Relaxed structures from a DFT study of interstitial Cu at the As core of the 30° Shockley partial in GaAs (F-43m)

They can include metastable forms and reference structures, such as a clean host or a free molecule. Learned potentials proposed many of the starting structures, and made any amorphous part.

The defect in the dipole's cell (As288CuGa288, charge +3), relaxed in r2SCAN:
577
Lattice="21.4436 -19.6645 0.9696 20.3312 19.6645 -0.8532 0 0 16.0337" pbc="T T T"
As 12.498 9.424 -0.361
Ga 28.723 10.216 -0.287
As 17.198 6.136 -0.183
As 24.152 6.122 -0.153
Ga 19.52 6.943 -0.153
Ga 26.459 6.933 -0.205
As 19.488 9.397 -0.168
As 26.425 9.385 -0.211
Ga 14.834 10.223 -0.234
Ga 21.804 10.206 -0.163
As 14.855 12.682 -0.208
Ga 24.111 13.472 -0.155
As 21.917 2.852 -0.069
Ga 17.283 3.686 -0.112
Ga 24.223 3.669 -0.095
As 21.801 12.662 -0.128
Ga 17.185 13.489 -0.139
As 24.132 15.929 -0.08
Ga 22.031 0.399 0.049
As 17.249 15.947 -0.05
Ga 19.577 16.778 -0.027
Ga 15.226 0.403 0.06
Ga 26.864 -2.859 0.24
As 12.973 -0.471 0.159
Ga 12.993 -2.938 0.289
As 29.293 -6.933 0.402
As 31.641 -3.588 0.396
Ga 10.729 -6.32 0.475
Ga 31.621 -6.069 0.496
As 10.758 -3.904 0.494
As 8.389 -7.013 0.594
Ga 6.096 -2.912 0.725
Ga 33.994 -2.812 0.859
As 6.108 -0.434 0.904
Ga 3.875 0.449 0.978
As 41.22 -0.422 1.099
Ga 38.93 0.413 1.163
As 4.219 2.888 1.199
As 34.161 -0.371 1.288
Ga 6.581 3.686 1.314
As 6.636 6.143 1.364
Ga 34.489 3.745 1.506
As 34.529 6.186 1.542
Ga 8.969 6.952 1.579
Ga 11.328 10.259 1.62
As 11.453 2.827 1.706
As 32.192 2.988 1.68
As 13.695 6.14 1.727
Ga 29.91 6.992 1.674
As 29.892 9.431 1.695
As 9.563 -0.635 1.836
Ga 13.772 3.689 1.821
As 27.623 6.131 1.792
Ga 16.026 6.953 1.807
As 16.002 9.408 1.783
As 22.959 9.389 1.838
Ga 18.326 10.215 1.834
Ga 25.269 10.196 1.801
As 25.258 12.649 1.831
As 18.442 2.858 1.918
As 25.385 2.854 1.914
Ga 20.754 3.672 1.924
Ga 27.684 3.676 1.854
As 20.68 6.125 1.861
Ga 22.994 6.935 1.852
As 18.337 12.673 1.869
Ga 20.656 13.487 1.886
As 30.043 -0.413 1.956
Ga 25.524 0.401 2.013
As 20.705 15.945 1.972
Ga 23.019 16.774 1.954
As 16.283 -0.418 2.12
As 23.222 -0.419 2.051
Ga 11.754 0.398 2.079
Ga 18.583 0.408 2.072
As 18.728 -16.788 2.209
Ga 21.038 -15.953 2.171
As 21.046 -3.684 2.192
Ga 16.415 -2.873 2.22
Ga 23.36 -2.871 2.194
As 21.106 -13.499 2.253
Ga 16.499 -12.67 2.314
Ga 23.424 -12.679 2.26
As 16.505 -10.22 2.339
As 23.45 -10.224 2.29
Ga 18.813 -9.405 2.292
Ga 25.774 -9.411 2.332
As 18.792 -6.952 2.276
As 25.768 -6.955 2.307
Ga 21.105 -6.138 2.259
As 14.12 -3.709 2.311
As 28.052 -3.679 2.286
Ga 30.372 -2.825 2.324
Ga 14.158 -6.166 2.354
Ga 28.092 -6.134 2.379
Ga 9.549 -3.033 2.435
Ga 32.168 0.649 2.387
As 30.446 -10.244 2.486
Ga 11.878 -9.449 2.469
As 11.864 -7.006 2.499
As 32.791 -6.931 2.535
Ga 7.23 -6.214 2.615
As 7.243 -3.768 2.674
Ga 35.132 -6.15 2.755
As 35.188 -3.691 2.844
Ga 7.475 0.411 2.783
Ga 37.54 -2.891 2.93
As 2.815 -0.424 2.984
Ga 0.535 0.424 3.039
As 37.787 -0.437 3.149
Ga 35.501 0.364 3.256
As 7.804 2.821 3.278
As 35.616 2.852 3.464
Ga 10.174 3.602 3.623
As 10.164 6.082 3.596
Ga 33.381 6.985 3.565
As 12.494 9.412 3.65
Ga 31.087 3.843 3.693
As 31.052 6.257 3.683
Ga 12.495 6.941 3.704
Ga 28.737 10.217 3.719
As 28.844 2.856 3.846
As 17.192 6.13 3.827
Ga 26.466 6.945 3.801
As 19.489 9.397 3.84
As 26.431 9.396 3.795
Ga 14.826 10.223 3.775
Ga 21.806 10.209 3.846
As 14.844 12.686 3.804
As 14.94 2.856 3.86
As 21.922 2.854 3.938
Ga 17.266 3.676 3.901
Ga 24.225 3.67 3.912
As 24.16 6.124 3.854
Ga 19.515 6.941 3.858
As 21.813 12.668 3.879
Ga 17.174 13.488 3.875
Ga 24.126 13.483 3.852
As 24.174 15.944 3.926
Ga 22.066 0.402 4.045
Ga 28.917 0.376 3.982
As 17.23 15.947 3.971
Ga 19.556 16.775 3.987
As 19.77 -0.417 4.066
As 26.63 -0.423 4.06
Ga 15.062 0.41 4.091
As 22.181 -16.78 4.171
Ga 17.575 -15.962 4.227
Ga 24.508 -15.944 4.18
As 17.581 -3.69 4.22
As 24.533 -3.69 4.221
Ga 19.884 -2.87 4.187
As 12.734 -0.433 4.196
As 17.641 -13.505 4.303
As 24.581 -13.492 4.267
Ga 19.949 -12.68 4.264
Ga 26.912 -12.681 4.331
As 19.967 -10.224 4.294
As 26.95 -10.221 4.349
Ga 22.283 -9.408 4.29
As 15.33 -6.965 4.343
As 22.268 -6.953 4.272
Ga 17.635 -6.144 4.282
Ga 24.589 -6.144 4.296
Ga 12.941 -2.886 4.3
Ga 26.852 -2.867 4.256
As 13.052 -10.245 4.442
Ga 15.351 -9.415 4.354
As 29.296 -6.927 4.41
As 31.658 -3.584 4.401
Ga 29.281 -9.397 4.463
Ga 10.673 -6.156 4.492
Ga 31.627 -6.066 4.502
As 10.643 -3.676 4.512
As 8.383 -6.999 4.604
Ga 6.16 -2.909 4.724
As 6.394 -0.444 4.835
Ga 34.036 -2.849 4.853
Ga 4.074 0.421 4.943
Ga 32.251 0.645 4.87
As 41.144 -0.423 5.131
Ga 38.857 0.417 5.208
As 4.242 2.877 5.198
As 34.377 -0.436 5.284
Ga 6.587 3.687 5.265
As 6.643 6.145 5.363
Ga 34.51 3.75 5.483
As 32.228 2.969 5.644
As 34.537 6.189 5.55
Ga 8.981 6.941 5.558
Ga 11.325 10.26 5.625
As 11.389 2.79 5.715
As 13.678 6.119 5.735
Ga 29.906 7 5.713
As 29.891 9.436 5.715
Ga 13.727 3.657 5.822
Ga 27.676 3.681 5.832
As 27.619 6.136 5.8
Ga 16.011 6.94 5.814
As 15.996 9.398 5.788
As 22.959 9.388 5.846
Ga 18.323 10.209 5.84
Ga 25.269 10.194 5.811
As 25.255 12.645 5.845
As 18.444 2.859 5.921
As 25.379 2.854 5.923
Ga 20.756 3.672 5.931
As 20.683 6.125 5.868
Ga 22.995 6.934 5.857
As 18.339 12.667 5.873
Ga 20.658 13.485 5.889
Ga 23.027 16.78 5.946
As 30.242 -0.356 5.953
Ga 18.599 0.409 6.043
As 20.713 15.944 5.969
As 16.306 -0.421 6.062
As 23.196 -0.422 6.077
Ga 25.487 0.4 6.051
As 18.713 -16.786 6.222
Ga 21.027 -15.95 6.182
As 21.043 -3.685 6.206
Ga 16.414 -2.874 6.212
Ga 23.356 -2.874 6.206
As 21.101 -13.496 6.262
Ga 16.505 -12.667 6.32
Ga 23.419 -12.67 6.27
As 23.45 -10.216 6.298
Ga 18.814 -9.405 6.304
Ga 25.776 -9.403 6.341
As 18.791 -6.952 6.289
As 25.776 -6.945 6.314
Ga 14.163 -6.165 6.347
Ga 21.103 -6.139 6.271
As 14.121 -3.709 6.285
As 28.075 -3.657 6.291
Ga 30.402 -2.788 6.322
Ga 11.621 0.386 6.268
As 16.507 -10.218 6.351
Ga 11.879 -9.452 6.445
As 11.868 -7.01 6.441
Ga 28.103 -6.117 6.385
As 30.448 -10.251 6.488
As 32.787 -6.931 6.546
Ga 7.226 -6.219 6.631
Ga 9.519 -3.012 6.627
As 7.222 -3.778 6.714
Ga 35.126 -6.149 6.775
As 35.172 -3.689 6.879
As 2.862 -0.416 6.917
Ga 37.519 -2.88 6.952
Ga 0.573 0.425 6.994
Ga 7.345 0.437 6.953
As 9.511 -0.615 7.25
As 37.701 -0.419 7.206
Ga 35.403 0.44 7.345
As 7.754 2.857 7.283
As 35.597 2.898 7.485
Ga 10.141 3.617 7.62
As 10.151 6.092 7.599
Ga 33.374 6.988 7.571
Ga 31.09 3.724 7.68
As 31.072 6.176 7.682
Ga 12.486 6.942 7.705
As 12.492 9.412 7.655
Ga 28.724 10.217 7.729
As 28.817 2.881 7.845
As 17.197 6.136 7.832
Ga 26.459 6.934 7.812
As 19.487 9.397 7.849
As 26.426 9.386 7.805
Ga 14.827 10.217 7.781
As 14.852 12.678 7.809
Ga 29.002 0.437 7.917
As 14.951 2.855 7.855
As 21.918 2.852 7.947
Ga 17.266 3.686 7.901
Ga 24.224 3.67 7.922
As 24.152 6.122 7.864
Ga 19.517 6.943 7.864
Ga 21.804 10.206 7.854
As 21.802 12.663 7.888
Ga 17.182 13.487 7.878
Ga 24.112 13.474 7.86
As 24.133 15.931 7.936
As 26.701 -0.41 8.037
As 17.248 15.945 7.967
Ga 19.576 16.777 7.989
As 19.729 -0.415 8.082
Ga 15.216 0.416 8.068
Ga 22.032 0.399 8.065
As 22.186 -16.78 8.169
Ga 17.573 -15.957 8.243
Ga 24.513 -15.948 8.175
As 17.566 -3.686 8.228
As 24.543 -3.683 8.227
Ga 19.872 -2.868 8.196
As 12.969 -0.455 8.151
As 17.639 -13.501 8.314
As 24.584 -13.495 8.266
Ga 19.949 -12.679 8.275
Ga 26.915 -12.685 8.328
As 19.971 -10.223 8.303
Ga 22.286 -9.405 8.3
As 22.274 -6.95 8.28
Ga 17.623 -6.142 8.291
Ga 24.595 -6.138 8.302
Ga 12.987 -2.918 8.302
Ga 26.863 -2.858 8.257
As 13.032 -10.227 8.45
As 26.949 -10.224 8.355
Ga 15.34 -9.415 8.362
As 15.316 -6.961 8.352
As 29.292 -6.93 8.417
As 31.641 -3.587 8.413
Ga 29.279 -9.4 8.462
Ga 10.729 -6.311 8.486
Ga 31.621 -6.068 8.512
As 10.758 -3.9 8.491
As 8.392 -7.013 8.609
Ga 6.095 -2.903 8.732
Ga 33.994 -2.812 8.876
As 6.133 -0.427 8.878
Ga 3.895 0.447 8.982
As 41.217 -0.422 9.115
Ga 38.928 0.413 9.181
As 4.21 2.889 9.214
As 34.161 -0.371 9.306
Ga 6.567 3.698 9.266
As 6.63 6.153 9.379
Ga 34.49 3.745 9.523
As 34.529 6.186 9.559
Ga 8.969 6.953 9.554
Ga 11.326 10.258 9.632
As 11.425 2.823 9.686
As 32.193 2.988 9.697
As 13.691 6.138 9.734
Ga 29.911 6.991 9.691
As 29.892 9.431 9.711
As 9.579 -0.623 9.777
Ga 13.743 3.686 9.81
As 27.624 6.131 9.808
Ga 16.021 6.95 9.82
As 16 9.406 9.799
Ga 18.325 10.214 9.85
Ga 25.27 10.198 9.817
As 25.26 12.651 9.846
As 18.439 2.858 9.926
As 25.386 2.854 9.931
Ga 20.752 3.672 9.938
Ga 27.684 3.676 9.871
As 20.68 6.125 9.877
Ga 22.994 6.935 9.868
As 22.96 9.39 9.855
As 18.336 12.672 9.886
Ga 20.655 13.486 9.902
As 30.043 -0.413 9.974
Ga 25.524 0.401 10.03
As 20.705 15.944 9.988
Ga 23.019 16.773 9.966
As 16.287 -0.418 10.122
As 23.222 -0.42 10.068
Ga 11.754 0.411 10.069
Ga 18.585 0.408 10.085
As 18.725 -16.788 10.226
Ga 21.034 -15.952 10.186
As 21.046 -3.684 10.209
Ga 16.417 -2.873 10.233
Ga 23.361 -2.872 10.211
As 21.104 -13.499 10.269
Ga 16.499 -12.67 10.331
Ga 23.422 -12.677 10.274
As 23.449 -10.223 10.306
Ga 18.814 -9.405 10.309
Ga 25.772 -9.408 10.347
As 18.792 -6.952 10.292
As 25.767 -6.953 10.323
Ga 21.105 -6.138 10.276
As 14.123 -3.708 10.317
As 28.052 -3.678 10.303
Ga 30.372 -2.824 10.34
As 16.505 -10.22 10.355
Ga 14.16 -6.165 10.368
Ga 28.092 -6.132 10.395
Ga 9.549 -3.013 10.413
Ga 32.168 0.649 10.404
As 30.444 -10.243 10.494
Ga 11.878 -9.45 10.484
As 11.866 -7.007 10.508
As 32.791 -6.932 10.552
Ga 7.232 -6.21 10.626
As 7.248 -3.764 10.678
Ga 35.131 -6.151 10.771
Ga 7.494 0.415 10.756
As 35.188 -3.692 10.86
Ga 37.54 -2.892 10.947
As 2.822 -0.425 10.987
Ga 0.539 0.424 11.051
As 37.787 -0.437 11.167
Ga 35.502 0.365 11.274
As 7.788 2.832 11.255
As 35.617 2.853 11.482
Ga 10.143 3.639 11.575
As 10.157 6.107 11.589
Ga 33.381 6.985 11.582
Ga 31.087 3.843 11.71
As 31.052 6.257 11.7
Ga 12.495 6.941 11.708
As 12.494 9.412 11.664
Ga 28.737 10.216 11.735
As 17.192 6.129 11.841
Ga 26.466 6.944 11.817
As 26.431 9.396 11.811
Ga 14.827 10.223 11.79
As 14.844 12.686 11.82
As 14.94 2.851 11.852
As 28.845 2.856 11.863
Ga 17.269 3.676 11.91
Ga 24.225 3.67 11.929
As 24.16 6.124 11.87
Ga 19.515 6.94 11.873
As 19.488 9.396 11.856
Ga 21.806 10.208 11.862
As 21.812 12.667 11.895
Ga 17.175 13.488 11.891
Ga 24.125 13.481 11.867
As 24.172 15.942 11.941
Ga 28.916 0.376 12
As 21.921 2.854 11.953
As 17.231 15.947 11.988
Ga 19.557 16.775 12.004
As 19.769 -0.417 12.082
As 26.629 -0.423 12.077
Ga 15.085 0.409 12.098
Ga 22.066 0.402 12.062
As 22.174 -16.78 12.186
Ga 17.575 -15.962 12.245
Ga 24.498 -15.944 12.188
As 17.582 -3.691 12.235
As 24.533 -3.69 12.239
Ga 19.885 -2.87 12.204
As 12.757 -0.445 12.169
As 17.641 -13.504 12.32
As 24.578 -13.492 12.282
Ga 19.949 -12.681 12.281
Ga 26.907 -12.674 12.339
As 19.967 -10.224 12.311
Ga 22.283 -9.408 12.307
As 22.268 -6.953 12.289
Ga 17.635 -6.145 12.298
Ga 24.589 -6.144 12.313
Ga 12.957 -2.901 12.313
Ga 26.852 -2.867 12.273
As 26.948 -10.216 12.365
Ga 15.351 -9.416 12.37
As 15.331 -6.966 12.358
As 29.296 -6.927 12.425
As 31.658 -3.584 12.417
As 13.052 -10.244 12.458
Ga 29.279 -9.396 12.471
Ga 10.675 -6.164 12.499
Ga 31.627 -6.066 12.517
As 10.651 -3.677 12.492
As 8.382 -6.998 12.617
Ga 6.159 -2.917 12.724
As 6.394 -0.452 12.815
Ga 34.036 -2.849 12.87
Ga 4.072 0.418 12.948
Ga 32.251 0.645 12.888
As 41.149 -0.423 13.145
Ga 38.86 0.416 13.224
As 4.231 2.875 13.206
Ga 6.568 3.687 13.226
As 34.377 -0.436 13.302
As 6.634 6.143 13.373
Ga 34.51 3.75 13.501
Ga 8.964 6.954 13.543
As 34.537 6.189 13.567
Ga 11.327 10.261 13.639
As 11.413 2.863 13.672
As 32.228 2.969 13.661
As 13.679 6.12 13.75
Ga 29.905 7 13.73
As 29.89 9.437 13.732
Ga 27.675 3.681 13.849
As 27.618 6.136 13.817
Ga 16.018 6.942 13.83
As 15.997 9.4 13.805
Ga 25.268 10.191 13.827
As 18.445 2.858 13.934
As 25.379 2.854 13.94
Ga 13.82 3.664 13.852
Ga 20.757 3.672 13.946
As 20.683 6.125 13.884
Ga 22.995 6.933 13.873
As 22.958 9.387 13.863
Ga 18.325 10.209 13.857
As 25.251 12.643 13.861
As 18.34 12.668 13.89
Ga 20.659 13.485 13.906
As 30.242 -0.356 13.97
As 20.714 15.945 13.986
Ga 23.029 16.78 13.963
As 16.307 -0.423 14.079
As 23.195 -0.422 14.095
Ga 18.602 0.408 14.062
Ga 25.487 0.4 14.068
As 18.714 -16.786 14.24
Ga 21.028 -15.951 14.2
As 21.043 -3.685 14.224
Ga 16.42 -2.878 14.228
Ga 23.355 -2.874 14.224
As 21.101 -13.497 14.28
Ga 16.505 -12.667 14.337
Ga 23.419 -12.671 14.285
As 23.45 -10.217 14.315
Ga 18.814 -9.405 14.321
As 18.79 -6.951 14.307
As 25.776 -6.946 14.332
Ga 21.103 -6.139 14.288
As 14.126 -3.715 14.302
As 28.076 -3.659 14.308
Ga 30.401 -2.789 14.339
Ga 11.746 0.345 14.25
As 16.506 -10.217 14.368
Ga 25.776 -9.404 14.359
Ga 14.164 -6.172 14.364
Ga 28.104 -6.12 14.403
As 30.446 -10.243 14.502
Ga 11.878 -9.451 14.461
As 11.866 -7.007 14.456
As 32.788 -6.93 14.562
Ga 7.222 -6.228 14.647
Ga 9.535 -3.114 14.616
As 7.213 -3.781 14.725
Ga 35.127 -6.148 14.791
Cu 9.67 1.542 14.765
As 35.172 -3.689 14.896
As 2.867 -0.416 14.932
Ga 37.52 -2.879 14.968
Ga 0.576 0.424 15.009
Ga 7.255 0.376 14.973
As 37.703 -0.419 15.222
As 7.702 2.867 15.276
As 9.448 -0.72 15.375
Ga 35.405 0.44 15.361
As 35.598 2.898 15.502
As 10.15 6.172 15.616
Ga 33.373 6.99 15.588
Ga 31.089 3.725 15.697
Ga 10.268 3.755 15.695
As 31.072 6.176 15.699
Ga 12.514 6.959 15.73
Ga 29.002 0.437 15.934
As 14.969 2.846 15.896
As 28.817 2.881 15.861
As 19.728 -0.415 16.101
As 26.701 -0.41 16.054
As 22.191 -16.781 16.188
Ga 24.518 -15.947 16.192
As 17.565 -3.686 16.248
As 24.543 -3.683 16.245
Ga 19.872 -2.868 16.214
Ga 17.574 -15.957 16.261
As 17.64 -13.501 16.332
As 24.584 -13.495 16.284
Ga 19.949 -12.679 16.292
Ga 26.915 -12.691 16.346
As 19.971 -10.223 16.32
Ga 22.286 -9.406 16.317
As 22.274 -6.951 16.297
Ga 17.623 -6.142 16.309
Ga 24.595 -6.138 16.32
As 26.95 -10.229 16.374
Ga 15.34 -9.415 16.38
As 15.315 -6.961 16.371
As 13.031 -10.225 16.467
Ga 29.279 -9.404 16.484
